Relaxed surfaces of Rh3In5TeGa (Fmm2)

Miller indices refer to the conventional cell with roughly a = 13.2 Å, b = 13.2 Å, c = 9.3 Å. A slab's termination, or an adsorbate's site, needn't be the most stable one. Unless it was free, the lattice is the bulk crystal's, which may come from another functional.

A (100) slab with O added as an adsorbate (4 Ga, 20 In, 1 O, 12 Rh and 4 Te atoms), relaxed in r2SCAN with the first 27 atoms held:
41
Lattice="8.0578 0 0 -2.6797 7.5992 0 0 0 27.5562" pbc="T T F"
In 3.896 0.026 6.179
Te 4.475 6.167 6.861
Rh 6.234 1.034 7.033
Rh -0.955 6.411 7.01
Ga 0.734 1.049 7.394
In 1.094 4.699 7.636
In 4.223 2.763 7.658
Rh 1.779 2.522 9.158
Rh 3.488 4.912 9.164
In 6.244 5.051 9.185
In 7.11 2.358 9.263
In 2.706 7.496 9.255
In -0.143 7.54 9.354
In 3.968 2.693 10.822
In 1.219 4.658 10.814
Ga 0.745 1.108 11.221
Te 4.416 6.213 11.444
Rh 6.226 1.118 11.574
Rh -1.014 6.247 11.575
In 6.629 3.667 12.511
In 1.26 7.467 12.545
Rh 4.354 2.447 13.481
Rh 0.857 4.918 13.482
Te 1.726 2.413 13.612
Ga 3.434 4.908 13.835
In 6.588 0.858 14.242
In -1.4 6.493 14.234
In 5.113 3.709 15.738
Rh 4.461 6.296 15.748
In 3.539 1.159 15.848
In -0.054 3.676 15.768
In 1.76 6.05 15.845
Rh 0.756 1.079 15.922
In 6.451 0.778 17.529
In -1.328 6.552 17.564
Ga 3.442 4.911 17.866
Rh 4.349 2.551 18.029
Rh 0.791 4.762 18.027
Te 1.739 2.305 18.163
O 4.501 6.432 18.256
In 6.555 3.704 18.819

A (100) slab with O added as an adsorbate (4 Ga, 20 In, 1 O, 12 Rh and 4 Te atoms), relaxed in r2SCAN with the first 27 atoms held:
41
Lattice="8.0578 0 0 -2.6797 7.5992 0 0 0 27.5562" pbc="T T F"
In 3.896 0.026 6.179
Te 4.475 6.167 6.861
Rh 6.234 1.034 7.033
Rh -0.955 6.411 7.01
Ga 0.734 1.049 7.394
In 1.094 4.699 7.636
In 4.223 2.763 7.658
Rh 1.779 2.522 9.158
Rh 3.488 4.912 9.164
In 6.244 5.051 9.185
In 7.11 2.358 9.263
In 2.706 7.496 9.255
In -0.143 7.54 9.354
In 3.968 2.693 10.822
In 1.219 4.658 10.814
Ga 0.745 1.108 11.221
Te 4.416 6.213 11.444
Rh 6.226 1.118 11.574
Rh -1.014 6.247 11.575
In 6.629 3.667 12.511
In 1.26 7.467 12.545
Rh 4.354 2.447 13.481
Rh 0.857 4.918 13.482
Te 1.726 2.413 13.612
Ga 3.434 4.908 13.835
In 6.588 0.858 14.242
In -1.4 6.493 14.234
In 5.17 3.732 15.698
In 1.775 6.106 15.744
Rh 0.805 1.151 15.809
In -0.022 3.737 15.84
In 3.536 1.227 15.864
Rh 4.491 6.359 15.885
In -1.245 6.681 17.449
In 5.946 0.43 17.734
Ga 3.791 5.009 17.914
Rh 4.373 2.618 18.034
Te 1.772 2.489 18.096
Rh 0.77 5.054 18.068
In 6.614 3.746 18.684
O 2.525 6.102 18.676

A (100) slab with O added as an adsorbate (4 Ga, 20 In, 1 O, 12 Rh and 4 Te atoms), relaxed in r2SCAN with the first 27 atoms held:
41
Lattice="8.0578 0 0 -2.6797 7.5992 0 0 0 27.5562" pbc="T T F"
In 3.896 0.026 6.179
Te 4.475 6.167 6.861
Rh 6.234 1.034 7.033
Rh -0.955 6.411 7.01
Ga 0.734 1.049 7.394
In 1.094 4.699 7.636
In 4.223 2.763 7.658
Rh 1.779 2.522 9.158
Rh 3.488 4.912 9.164
In 6.244 5.051 9.185
In 7.11 2.358 9.263
In 2.706 7.496 9.255
In -0.143 7.54 9.354
In 3.968 2.693 10.822
In 1.219 4.658 10.814
Ga 0.745 1.108 11.221
Te 4.416 6.213 11.444
Rh 6.226 1.118 11.574
Rh -1.014 6.247 11.575
In 6.629 3.667 12.511
In 1.26 7.467 12.545
Rh 4.354 2.447 13.481
Rh 0.857 4.918 13.482
Te 1.726 2.413 13.612
Ga 3.434 4.908 13.835
In 6.588 0.858 14.242
In -1.4 6.493 14.234
In 5.161 3.707 15.709
In 3.53 1.172 15.818
In -0.016 3.684 15.805
Rh 4.461 6.323 15.808
Rh 0.76 1.06 15.935
In 1.774 6.075 15.884
In 6.461 0.915 17.381
In -1.23 6.489 17.555
Ga 3.704 4.956 17.846
Rh 4.371 2.482 18.023
Rh 0.904 4.719 18.047
Te 1.799 2.273 18.176
O 5.216 5.508 18.816
In 6.562 3.764 18.923

A (100) slab with CO added as an adsorbate (1 C, 4 Ga, 20 In, 1 O, 12 Rh and 4 Te atoms), relaxed in r2SCAN with the first 27 atoms held:
42
Lattice="8.0578 0 0 -2.6797 7.5992 0 0 0 27.5562" pbc="T T F"
In 3.896 0.026 6.179
Te 4.475 6.167 6.861
Rh 6.234 1.034 7.033
Rh -0.955 6.411 7.01
Ga 0.734 1.049 7.394
In 1.094 4.699 7.636
In 4.223 2.763 7.658
Rh 1.779 2.522 9.158
Rh 3.488 4.912 9.164
In 6.244 5.051 9.185
In 7.11 2.358 9.263
In 2.706 7.496 9.255
In -0.143 7.54 9.354
In 3.968 2.693 10.822
In 1.219 4.658 10.814
Ga 0.745 1.108 11.221
Te 4.416 6.213 11.444
Rh 6.226 1.118 11.574
Rh -1.014 6.247 11.575
In 6.629 3.667 12.511
In 1.26 7.467 12.545
Rh 4.354 2.447 13.481
Rh 0.857 4.918 13.482
Te 1.726 2.413 13.612
Ga 3.434 4.908 13.835
In 6.588 0.858 14.242
In -1.4 6.493 14.234
In 5.234 3.759 15.69
In 1.764 6.167 15.783
Rh 0.803 1.124 15.87
In 3.562 1.263 15.874
In 0.027 3.749 15.881
Rh 4.472 6.341 15.92
In 6.466 0.957 17.395
In -1.154 6.585 17.364
Ga 3.446 4.91 17.722
Rh 4.422 2.657 18.028
Te 1.785 2.419 18.158
Rh 0.898 5.024 18.227
In 6.559 3.902 18.897
C 1.423 6.01 19.737
O 1.71 6.633 20.661

A (311) slab (4 Ga, 20 In, 12 Rh and 4 Te atoms), relaxed in r2SCAN with the first 20 atoms held:
40
Lattice="8.0578 0 0 -0.0094 13.1757 0 0 0 21.9959" pbc="T T F"
Ga 3.477 6.61 9.523
Rh 6.222 11.009 9.566
In 0.901 2.268 9.711
Rh 6.189 2.285 9.701
Rh 0.853 6.764 9.82
Ga 0.788 11.19 9.847
In 6.677 5.027 9.954
In 6.63 8.328 10.017
In 3.909 3.332 10.936
In 5.286 0.019 11.015
In 2.436 0.076 10.981
In 3.988 10.029 11.007
In 1.261 5.04 11.923
In 1.22 8.334 11.99
Rh 7.054 6.584 12.131
In 7.155 11.213 12.163
Te 7.108 2.264 12.256
Te 4.419 6.658 12.261
Rh 1.777 10.992 12.291
Rh 1.685 2.339 12.385
In 6.887 3.649 7.263
In 5.292 6.739 7.399
In 3.789 1.768 8.168
In 1.763 4.729 8.194
In 3.858 11.587 8.221
Te 7.121 0.028 8.379
Te 1.755 8.778 8.426
Rh 1.701 13.169 8.444
Rh 4.472 4.417 8.517
Rh 4.342 8.885 8.679
Ga 0.79 0.085 13.261
Rh 3.56 4.383 13.313
Ga 6.038 4.675 13.424
Rh 3.515 8.884 13.42
Rh 6.194 0.145 13.475
In 3.968 1.712 13.825
In 4.233 11.488 13.847
In 6.271 8.622 13.873
In 1.162 9.652 14.695
In 2.812 6.545 14.847

A (311) slab (4 Ga, 20 In, 12 Rh and 4 Te atoms), relaxed in r2SCAN with the first 22 atoms held:
40
Lattice="8.0578 0 0 -0.0094 13.1757 0 0 0 21.9959" pbc="T T F"
In 2.812 6.545 5.899
In 1.162 9.652 6.051
In 3.968 1.712 6.921
In 6.271 8.622 6.873
In 4.233 11.488 6.899
Rh 6.194 0.145 7.271
Ga 6.038 4.675 7.322
Rh 3.515 8.884 7.326
Rh 3.56 4.383 7.433
Ga 0.79 0.085 7.485
Rh 1.685 2.339 8.361
Te 7.108 2.264 8.49
Te 4.419 6.658 8.485
Rh 1.777 10.992 8.455
Rh 7.054 6.584 8.615
In 7.155 11.213 8.583
In 1.261 5.04 8.823
In 1.22 8.334 8.756
In 5.286 0.019 9.731
In 3.988 10.029 9.739
In 2.436 0.076 9.765
In 3.909 3.332 9.809
In 6.677 5.053 10.749
Rh 0.838 6.762 10.905
In 6.679 8.372 10.856
Ga 0.799 11.089 10.935
Rh 6.139 2.249 11.03
In 0.846 2.306 11.065
Ga 3.398 6.639 11.089
Rh 6.2 11.024 11.116
Rh 4.302 8.888 12.061
Rh 4.465 4.413 12.201
Te 7.118 0.012 12.346
Rh 1.689 13.167 12.286
Te 1.726 8.755 12.375
In 1.776 4.745 12.54
In 3.847 11.591 12.502
In 3.757 1.771 12.57
In 5.161 6.721 13.304
In 6.858 3.655 13.45

A (311) slab with O added as an adsorbate (4 Ga, 20 In, 1 O, 12 Rh and 4 Te atoms), relaxed in r2SCAN with the first 22 atoms held:
41
Lattice="8.0578 0 0 -0.0094 13.1757 0 0 0 21.9959" pbc="T T F"
In 6.887 3.649 6.013
In 5.292 6.739 6.149
In 3.789 1.768 6.918
In 1.763 4.729 6.944
In 3.858 11.587 6.971
Te 7.121 0.028 7.129
Te 1.755 8.778 7.176
Rh 1.701 13.169 7.194
Rh 4.472 4.417 7.267
Rh 4.342 8.885 7.429
Ga 3.477 6.61 8.273
Rh 6.222 11.009 8.316
In 0.901 2.268 8.461
Rh 6.189 2.285 8.451
Rh 0.853 6.764 8.57
Ga 0.788 11.19 8.597
In 6.677 5.027 8.704
In 6.63 8.328 8.767
In 2.436 0.076 9.731
In 3.909 3.332 9.686
In 5.286 0.019 9.765
In 3.988 10.029 9.757
In 1.185 8.328 10.762
In 1.174 5.024 10.931
Rh 7.055 6.606 10.859
Te 4.344 6.747 10.855
Rh 1.799 10.975 10.934
In 7.161 11.119 10.922
Rh 1.723 2.308 11.105
Te 7.124 2.307 11.083
Rh 3.59 4.438 12.048
Ga 0.814 0.061 12.115
Ga 6.01 4.767 12.136
Rh 6.207 0.125 12.215
Rh 3.506 8.92 12.194
In 4.006 1.76 12.53
In 6.235 8.613 12.611
In 4.097 11.569 12.7
O 1.862 12.079 13.154
In 1.292 9.944 13.521
In 3.107 6.603 13.633

A (311) slab with O added as an adsorbate (4 Ga, 20 In, 1 O, 12 Rh and 4 Te atoms), relaxed in r2SCAN with the first 22 atoms held:
41
Lattice="8.0578 0 0 -0.0094 13.1757 0 0 0 21.9959" pbc="T T F"
In 6.887 3.649 6.013
In 5.292 6.739 6.149
In 3.789 1.768 6.918
In 1.763 4.729 6.944
In 3.858 11.587 6.971
Te 7.121 0.028 7.129
Te 1.755 8.778 7.176
Rh 1.701 13.169 7.194
Rh 4.472 4.417 7.267
Rh 4.342 8.885 7.429
Ga 3.477 6.61 8.273
Rh 6.222 11.009 8.316
In 0.901 2.268 8.461
Rh 6.189 2.285 8.451
Rh 0.853 6.764 8.57
Ga 0.788 11.19 8.597
In 6.677 5.027 8.704
In 6.63 8.328 8.767
In 2.436 0.076 9.731
In 3.909 3.332 9.686
In 5.286 0.019 9.765
In 3.988 10.029 9.757
In 1.211 8.339 10.658
In 1.209 5.03 10.823
Rh 7.079 6.637 10.831
Te 4.378 6.7 10.84
In 7.109 11.01 10.932
Rh 1.736 2.319 11.078
Te 7.125 2.328 11.1
Rh 1.769 11.048 11.113
Ga 0.712 0.067 11.927
Rh 3.539 4.44 12.064
Rh 6.2 0.091 12.198
Rh 3.497 8.857 12.152
In 4.004 1.749 12.55
In 4.197 11.495 12.593
Ga 5.736 4.896 12.861
In 6.194 8.44 12.942
O 6.875 6.306 13.002
In 1.106 9.591 13.396
In 2.741 6.576 13.517

A (311) slab with O added as an adsorbate (4 Ga, 20 In, 1 O, 12 Rh and 4 Te atoms), relaxed in r2SCAN with the first 22 atoms held:
41
Lattice="8.0578 0 0 -0.0094 13.1757 0 0 0 21.9959" pbc="T T F"
In 6.887 3.649 6.013
In 5.292 6.739 6.149
In 3.789 1.768 6.918
In 1.763 4.729 6.944
In 3.858 11.587 6.971
Te 7.121 0.028 7.129
Te 1.755 8.778 7.176
Rh 1.701 13.169 7.194
Rh 4.472 4.417 7.267
Rh 4.342 8.885 7.429
Ga 3.477 6.61 8.273
Rh 6.222 11.009 8.316
In 0.901 2.268 8.461
Rh 6.189 2.285 8.451
Rh 0.853 6.764 8.57
Ga 0.788 11.19 8.597
In 6.677 5.027 8.704
In 6.63 8.328 8.767
In 2.436 0.076 9.731
In 3.909 3.332 9.686
In 5.286 0.019 9.765
In 3.988 10.029 9.757
In 1.179 8.267 10.72
Rh 7.031 6.592 10.875
Te 4.324 6.728 10.88
In 7.139 11.035 10.921
Rh 1.754 2.397 11.026
In 1.158 5.047 10.996
Rh 1.763 10.972 10.993
Te 7.191 2.252 11.084
Rh 3.597 4.377 12.076
Ga 6.012 4.73 12.135
Rh 6.307 0.067 12.203
Rh 3.445 8.91 12.169
Ga 0.958 13.161 12.152
In 3.948 1.666 12.601
In 6.182 8.608 12.636
In 4.052 11.615 12.63
O 2.552 0.061 13.165
In 1.091 9.63 13.424
In 3.03 6.561 13.619

A (311) slab (4 Ga, 20 In, 12 Rh and 4 Te atoms), relaxed in r2SCAN with the first 22 atoms held:
40
Lattice="8.0578 0 0 -0.0094 13.1757 0 0 0 21.9959" pbc="T T F"
In 6.887 3.649 6.013
In 5.292 6.739 6.149
In 3.789 1.768 6.918
In 1.763 4.729 6.944
In 3.858 11.587 6.971
Te 7.121 0.028 7.129
Te 1.755 8.778 7.176
Rh 1.701 13.169 7.194
Rh 4.472 4.417 7.267
Rh 4.342 8.885 7.429
Ga 3.477 6.61 8.273
Rh 6.222 11.009 8.316
In 0.901 2.268 8.461
Rh 6.189 2.285 8.451
Rh 0.853 6.764 8.57
Ga 0.788 11.19 8.597
In 6.677 5.027 8.704
In 6.63 8.328 8.767
In 2.436 0.076 9.731
In 3.909 3.332 9.686
In 5.286 0.019 9.765
In 3.988 10.029 9.757
In 1.18 8.308 10.719
Rh 7.048 6.592 10.869
Te 4.344 6.729 10.869
In 7.13 11.034 10.922
In 1.171 5.019 10.963
Rh 1.75 2.311 11.091
Te 7.157 2.262 11.066
Rh 1.785 11.046 11.091
Ga 0.757 0.033 11.963
Rh 3.582 4.415 12.055
Rh 6.222 0.095 12.203
Ga 6.007 4.757 12.161
Rh 3.468 8.887 12.163
In 4.037 1.745 12.569
In 6.215 8.587 12.629
In 4.234 11.484 12.599
In 1.12 9.655 13.437
In 2.975 6.568 13.605

A (311) slab with CO added as an adsorbate (1 C, 4 Ga, 20 In, 1 O, 12 Rh and 4 Te atoms), relaxed in r2SCAN with the first 22 atoms held:
42
Lattice="8.0578 0 0 -0.0094 13.1757 0 0 0 21.9959" pbc="T T F"
In 6.887 3.649 6.013
In 5.292 6.739 6.149
In 3.789 1.768 6.918
In 1.763 4.729 6.944
In 3.858 11.587 6.971
Te 7.121 0.028 7.129
Te 1.755 8.778 7.176
Rh 1.701 13.169 7.194
Rh 4.472 4.417 7.267
Rh 4.342 8.885 7.429
Ga 3.477 6.61 8.273
Rh 6.222 11.009 8.316
In 0.901 2.268 8.461
Rh 6.189 2.285 8.451
Rh 0.853 6.764 8.57
Ga 0.788 11.19 8.597
In 6.677 5.027 8.704
In 6.63 8.328 8.767
In 2.436 0.076 9.731
In 3.909 3.332 9.686
In 5.286 0.019 9.765
In 3.988 10.029 9.757
In 1.175 8.306 10.708
Rh 7.048 6.586 10.868
Te 4.343 6.725 10.871
In 7.106 11.038 10.933
In 1.168 5.012 10.966
Rh 1.714 2.297 11.096
Te 7.117 2.266 11.053
Rh 1.758 11.049 11.088
Ga 0.753 0.04 11.957
Rh 3.58 4.418 12.054
Ga 6.001 4.762 12.184
Rh 3.46 8.884 12.151
Rh 6.208 0.087 12.401
In 4.179 11.485 12.549
In 3.992 1.772 12.575
In 6.203 8.582 12.621
In 1.086 9.643 13.421
In 2.939 6.573 13.594
C 6.624 0.036 14.225
O 6.853 13.159 15.35

A (311) slab with CO added as an adsorbate (1 C, 4 Ga, 20 In, 1 O, 12 Rh and 4 Te atoms), relaxed in r2SCAN with the first 22 atoms held:
42
Lattice="8.0578 0 0 -0.0094 13.1757 0 0 0 21.9959" pbc="T T F"
In 2.812 6.545 5.899
In 1.162 9.652 6.051
In 3.968 1.712 6.921
In 6.271 8.622 6.873
In 4.233 11.488 6.899
Rh 6.194 0.145 7.271
Ga 6.038 4.675 7.322
Rh 3.515 8.884 7.326
Rh 3.56 4.383 7.433
Ga 0.79 0.085 7.485
Rh 1.685 2.339 8.361
Te 7.108 2.264 8.49
Te 4.419 6.658 8.485
Rh 1.777 10.992 8.455
Rh 7.054 6.584 8.615
In 7.155 11.213 8.583
In 1.261 5.04 8.823
In 1.22 8.334 8.756
In 5.286 0.019 9.731
In 3.988 10.029 9.739
In 2.436 0.076 9.765
In 3.909 3.332 9.809
In 6.697 5.061 10.756
Rh 0.848 6.764 10.897
In 6.695 8.355 10.868
Rh 6.148 2.255 11.024
Ga 0.816 11.086 10.958
In 0.863 2.273 11.084
Ga 3.409 6.626 11.093
Rh 6.215 11.016 11.108
Rh 4.328 8.878 12.052
Rh 4.473 4.429 12.19
Te 7.12 0.011 12.317
Te 1.747 8.735 12.383
In 3.774 1.834 12.548
In 1.773 4.739 12.537
In 3.873 11.52 12.497
Rh 1.8 13.166 12.51
In 5.128 6.715 13.348
In 6.893 3.684 13.445
C 1.695 13.042 14.373
O 1.605 12.979 15.517

A (101) slab with O added as an adsorbate (4 Ga, 20 In, 1 O, 12 Rh and 4 Te atoms), relaxed in r2SCAN with the first 21 atoms held:
41
Lattice="8.083 0 0 0 13.1545 0 0 0 21.9953" pbc="T T F"
Te 2.566 0 6.072
In 1.232 4.829 6.869
In 1.232 8.325 6.869
In 7.359 1.967 7.067
Te 4.573 6.577 7.135
In 7.359 11.187 7.067
Rh 1.963 2.167 7.334
Rh 7.293 6.577 7.298
Rh 1.963 10.987 7.334
Ga 0.853 0 8.285
Rh 3.552 4.426 8.349
Rh 3.552 8.728 8.349
Rh 6.303 0 8.524
In 6.335 4.327 8.478
In 6.335 8.827 8.478
In 4.175 1.696 8.777
In 4.175 11.459 8.777
In 1.439 3.289 9.691
Te 0.064 6.577 9.726
In 1.439 9.866 9.691
Ga 2.96 6.577 9.77
In 6.769 1.599 10.707
In 6.791 11.524 10.657
Te 1.875 13.123 10.82
In 4.618 4.397 10.923
Rh 4.535 13.141 10.866
Rh 7.407 4.409 11.022
Rh 7.375 8.756 11.017
In 4.572 8.857 10.953
Ga 6.185 6.623 11.907
Rh 3.614 6.602 12.097
Rh 0.957 10.932 12.136
Rh 0.97 2.153 12.182
In 3.765 1.998 12.543
In 1.659 4.805 12.541
In 1.584 8.277 12.507
In 3.946 11.47 12.907
In 6.676 3.076 13.419
In 6.718 10.106 13.414
Ga 1.207 0.335 13.733
O 2.019 11.864 13.851

A (101) slab with O added as an adsorbate (4 Ga, 20 In, 1 O, 12 Rh and 4 Te atoms), relaxed in r2SCAN with the first 21 atoms held:
41
Lattice="8.083 0 0 0 13.1545 0 0 0 21.9953" pbc="T T F"
Te 2.566 0 6.072
In 1.232 4.829 6.869
In 1.232 8.325 6.869
In 7.359 1.967 7.067
Te 4.573 6.577 7.135
In 7.359 11.187 7.067
Rh 1.963 2.167 7.334
Rh 7.293 6.577 7.298
Rh 1.963 10.987 7.334
Ga 0.853 0 8.285
Rh 3.552 4.426 8.349
Rh 3.552 8.728 8.349
Rh 6.303 0 8.524
In 6.335 4.327 8.478
In 6.335 8.827 8.478
In 4.175 1.696 8.777
In 4.175 11.459 8.777
In 1.439 3.289 9.691
Te 0.064 6.577 9.726
In 1.439 9.866 9.691
Ga 2.96 6.577 9.77
In 6.756 1.631 10.651
In 6.756 11.524 10.651
Te 1.911 0 10.823
Rh 4.553 0 10.821
In 4.594 4.343 10.94
In 4.594 8.812 10.94
Rh 7.354 4.408 11.035
Rh 7.354 8.747 11.035
Ga 6.192 6.577 11.926
Rh 0.95 2.155 12.133
Rh 3.613 6.577 12.096
Rh 0.95 10.999 12.133
In 1.654 4.781 12.516
In 1.654 8.373 12.516
In 3.724 1.669 12.921
In 3.724 11.486 12.921
In 6.682 2.754 13.423
In 6.682 10.4 13.423
Ga 1.104 0 13.548
O 2.916 0 14.087

A (101) slab (4 Ga, 20 In, 12 Rh and 4 Te atoms), relaxed in r2SCAN with the first 21 atoms held:
40
Lattice="8.083 0 0 0 13.1545 0 0 0 21.9953" pbc="T T F"
Te 2.566 0 6.072
In 1.232 4.829 6.869
In 1.232 8.325 6.869
In 7.359 1.967 7.067
Te 4.573 6.577 7.135
In 7.359 11.187 7.067
Rh 1.963 2.167 7.334
Rh 7.293 6.577 7.298
Rh 1.963 10.987 7.334
Ga 0.853 0 8.285
Rh 3.552 4.426 8.349
Rh 3.552 8.728 8.349
Rh 6.303 0 8.524
In 6.335 4.327 8.478
In 6.335 8.827 8.478
In 4.175 1.696 8.777
In 4.175 11.459 8.777
In 1.439 3.289 9.691
Te 0.064 6.577 9.726
In 1.439 9.866 9.691
Ga 2.96 6.577 9.77
In 6.75 1.625 10.663
In 6.75 11.529 10.664
Te 1.89 13.153 10.834
Rh 4.524 0 10.867
In 4.601 4.351 10.928
In 4.6 8.804 10.928
Rh 7.387 4.417 11.022
Rh 7.387 8.737 11.023
Ga 6.195 6.578 11.911
Rh 3.625 6.577 12.093
Rh 0.914 2.165 12.158
Rh 0.914 10.988 12.157
In 1.64 4.819 12.534
In 1.64 8.336 12.535
In 3.661 1.93 12.643
In 3.66 11.225 12.648
Ga 0.514 -0.001 13.311
In 6.628 2.976 13.402
In 6.625 10.177 13.401

A (101) slab with CO added as an adsorbate (1 C, 4 Ga, 20 In, 1 O, 12 Rh and 4 Te atoms), relaxed in r2SCAN with the first 23 atoms held:
42
Lattice="8.083 0 0 0 13.1545 0 0 0 21.9953" pbc="T T F"
In 6.595 2.958 6.097
In 6.595 10.197 6.097
Ga 0.287 0 6.185
In 3.678 1.995 6.866
In 1.638 4.81 6.938
In 1.638 8.345 6.938
In 3.678 11.159 6.866
Rh 0.9 2.18 7.317
Rh 3.592 6.577 7.341
Rh 0.9 10.975 7.317
Ga 6.282 6.577 7.452
Rh 7.393 4.426 8.44
Rh 7.393 8.728 8.44
Te 1.869 0 8.498
Rh 4.585 0 8.533
In 4.633 4.538 8.602
In 4.633 8.617 8.602
In 6.781 1.696 8.883
In 6.781 11.459 8.883
Ga 2.96 6.577 9.726
In 1.439 3.289 9.805
Te 0.064 6.577 9.77
In 1.439 9.866 9.805
In 4.279 1.678 10.841
In 4.279 11.477 10.842
Rh 6.451 0 10.926
Ga 0.923 0 11.052
In 6.261 4.298 11.139
Rh 3.499 4.454 11.083
Rh 3.5 8.701 11.083
In 6.261 8.858 11.139
Rh 2 2.156 12.146
Rh 1.999 10.999 12.146
Te 4.465 6.577 12.336
Rh 7.393 6.578 12.402
In 7.438 1.903 12.478
In 7.437 11.252 12.479
In 1.228 4.719 12.598
In 1.229 8.436 12.597
Te 2.588 0 13.406
C 7.181 6.579 14.243
O 7.049 6.579 15.385

A (101) slab with CO added as an adsorbate (1 C, 4 Ga, 20 In, 1 O, 12 Rh and 4 Te atoms), relaxed in r2SCAN with the first 21 atoms held:
42
Lattice="8.083 0 0 0 13.1545 0 0 0 21.9953" pbc="T T F"
Te 2.566 0 6.072
In 1.232 4.829 6.869
In 1.232 8.325 6.869
In 7.359 1.967 7.067
Te 4.573 6.577 7.135
In 7.359 11.187 7.067
Rh 1.963 2.167 7.334
Rh 7.293 6.577 7.298
Rh 1.963 10.987 7.334
Ga 0.853 0 8.285
Rh 3.552 4.426 8.349
Rh 3.552 8.728 8.349
Rh 6.303 0 8.524
In 6.335 4.327 8.478
In 6.335 8.827 8.478
In 4.175 1.696 8.777
In 4.175 11.459 8.777
In 1.439 3.289 9.691
Te 0.064 6.577 9.726
In 1.439 9.866 9.691
Ga 2.96 6.577 9.77
In 6.739 1.616 10.672
In 6.742 11.535 10.67
Te 1.877 -0.001 10.827
Rh 4.512 -0.001 10.864
In 4.591 4.353 10.944
In 4.59 8.803 10.944
Rh 7.374 4.442 11.025
Rh 7.374 8.713 11.026
Ga 6.205 6.578 11.899
Rh 0.895 2.157 12.152
Rh 0.898 10.998 12.155
Rh 3.628 6.578 12.288
In 1.65 4.752 12.504
In 1.648 8.402 12.503
In 3.645 1.931 12.635
In 3.649 11.224 12.637
Ga 0.537 0.002 13.331
In 6.62 3.001 13.397
In 6.618 10.156 13.396
C 4.024 6.581 14.123
O 4.258 6.582 15.249
